Relaxed point defects in Ca5La2Ti8O24 (Pm)

Each is one defect in a periodic cell, named by the atoms that it adds and removes. Nearby atoms may have rearranged, and its site needn't be the most stable one. Unless it was free, the lattice is the bulk crystal's, which may come from another functional.

One interstitial H atom (Ca10HLa4O48Ti16, charge +1), loosely relaxed in r2SCAN:
79
Lattice="7.6133 0 -7.7272 7.6737 -7.6742 0.0069 -7.6737 -7.6742 -0.0069" pbc="T T T"
O 9.351 -13.039 -7.702
O 9.34 -10.002 -7.701
O 5.899 -9.363 -7.715
O 13.547 -9.353 -7.714
La 3.913 -7.668 -7.663
O 5.887 -6.004 -7.716
O 13.531 -6.009 -7.715
O 9.356 -5.355 -7.703
O 9.346 -2.309 -7.701
La 11.565 -7.669 -7.638
O 3.798 -13.19 -6.02
O 6.013 -11.518 -6.038
O 3.802 -9.827 -6.023
O 2.105 -7.674 -6.017
O 9.738 -7.68 -6.026
O 3.802 -5.52 -6.019
O 6.016 -3.833 -6.039
O 3.798 -2.163 -6.032
Ti 5.767 -13.423 -5.9
Ti 1.839 -9.603 -5.899
Ti 5.765 -9.593 -5.893
Ti 9.519 -9.627 -5.886
Ti 1.839 -5.721 -5.895
Ti 5.765 -5.741 -5.895
Ti 9.516 -5.701 -5.873
Ti 5.766 -1.91 -5.9
O -2.203 -7.677 -5.523
O 5.497 -7.678 -5.523
O 1.741 -11.499 -5.39
O -0.029 -9.459 -5.423
O 7.647 -9.48 -5.41
O -0.029 -5.892 -5.435
O 7.646 -5.872 -5.421
O 1.74 -3.853 -5.382
Ca 3.739 -11.54 -4.096
Ca 3.743 -3.817 -4.105
Ca 7.474 -11.502 -4.016
Ca 7.482 -3.839 -4.014
O 5.482 -13.15 -3.834
O 5.461 -9.903 -3.832
O 9.82 -9.273 -3.808
O 2.119 -9.22 -3.784
Ca -3.781 -7.666 -3.794
La 0.071 -7.673 -3.825
Ca 3.903 -7.661 -3.814
La 7.759 -7.672 -3.845
O 2.101 -6.136 -3.783
O 9.803 -6.082 -3.815
O 5.474 -5.459 -3.839
O 5.47 -2.217 -3.832
O -1.808 -7.676 -2.267
O 5.872 -7.675 -2.297
O -0.011 -13.136 -2.198
O 2.275 -11.52 -2.204
O -0.01 -9.899 -2.196
O -0.008 -5.436 -2.192
O 2.27 -3.822 -2.198
O -0.006 -2.198 -2.206
Ti 1.926 -9.736 -1.994
Ti -1.934 -9.628 -1.996
Ti 5.734 -9.606 -1.992
Ti -1.936 -5.7 -1.986
Ti 5.733 -5.721 -1.991
Ti 1.92 -5.631 -1.982
Ti 1.896 -1.887 -1.959
Ti 1.888 -13.474 -1.949
O 3.804 -9.303 -1.655
O -5.966 -7.661 -1.695
O 3.804 -6.042 -1.663
O -2.137 -11.524 -1.588
O -3.845 -9.366 -1.628
O -3.844 -5.974 -1.639
O -2.134 -3.825 -1.587
O 1.52 -7.68 -1.512
H 0.871 -7.679 -0.784
Ca -0.124 -11.529 -0.212
Ca -0.122 -3.818 -0.207
Ca 3.722 -11.528 -0.086
Ca 3.728 -3.815 -0.074

One interstitial H atom (Ca10HLa4O48Ti16, charge -1), loosely relaxed in r2SCAN:
79
Lattice="7.6133 0 -7.7272 7.6737 -7.6742 0.0069 -7.6737 -7.6742 -0.0069" pbc="T T T"
O 9.39 -13.061 -7.72
O 9.302 -9.972 -7.698
O 5.879 -9.344 -7.712
La 3.855 -7.626 -7.659
La 11.434 -7.579 -7.659
O 13.406 -6.014 -7.719
O 9.373 -2.287 -7.711
O 5.924 -1.678 -7.715
H 7.698 -5.573 -6.873
O 5.986 -11.509 -6.075
O 11.455 -9.808 -6.067
O 6.028 -3.849 -6.056
O 3.785 -9.842 -6.022
O 2.079 -7.689 -6.008
O 9.614 -7.652 -6.013
O 3.808 -5.521 -6.034
Ti 5.69 -13.4 -5.884
O 3.771 -13.205 -5.94
Ti 1.834 -9.585 -5.871
Ti 5.753 -9.567 -5.894
Ti 9.487 -9.613 -5.878
Ti 1.873 -5.7 -5.872
Ti 5.973 -5.735 -5.932
Ti 9.259 -5.712 -5.902
Ti 5.739 -1.873 -5.914
O 1.632 -11.533 -5.491
O -2.216 -7.685 -5.504
O 5.504 -7.674 -5.527
O -0.045 -5.882 -5.5
O 7.625 -9.504 -5.376
O -0.043 -9.44 -5.423
O 1.721 -3.829 -5.425
O 7.594 -5.92 -4.907
Ca 3.644 -11.574 -4.097
Ca 3.728 -3.832 -4.129
Ca 7.45 -11.537 -4.02
Ca 7.455 -3.788 -3.956
La 0.08 -7.616 -3.851
O 2.089 -6.06 -3.881
O 2.139 -13.704 -3.829
O 5.513 -13.113 -3.838
O 5.429 -9.943 -3.819
O 2.15 -9.321 -3.845
Ca -3.806 -7.601 -3.778
Ca 3.883 -7.6 -3.825
O 5.431 -5.414 -3.837
O 5.46 -2.252 -3.832
O 2.193 -1.63 -3.839
La 7.807 -7.781 -3.679
O -1.805 -7.688 -2.333
O 5.868 -7.712 -2.295
O 2.231 -11.503 -2.171
O -0.017 -9.882 -2.193
O 0.003 -5.45 -2.165
O 2.3 -3.841 -2.196
O 0.005 -2.237 -2.208
O -0.021 -13.16 -2.135
Ti 1.893 -13.393 -1.978
Ti -1.933 -9.598 -2
Ti 1.888 -9.56 -1.959
Ti 5.692 -9.61 -1.989
Ti 1.915 -5.706 -1.955
Ti 5.711 -5.701 -2.02
Ti 1.953 -1.93 -1.953
Ti -1.938 -5.708 -1.945
O 1.685 -7.687 -1.753
O 3.842 -6.113 -1.835
O -5.937 -7.693 -1.732
O -3.85 -6.006 -1.734
O -2.117 -11.52 -1.571
O -3.824 -9.366 -1.617
O 3.819 -9.374 -1.573
O -2.115 -3.847 -1.54
Ca -0.106 -11.555 -0.201
Ca -0.095 -3.685 -0.232
Ca 3.689 -11.498 -0.095
O -1.88 -6.119 -0.054
O 2.055 -5.456 -0.076
Ca 3.765 -3.811 -0.039
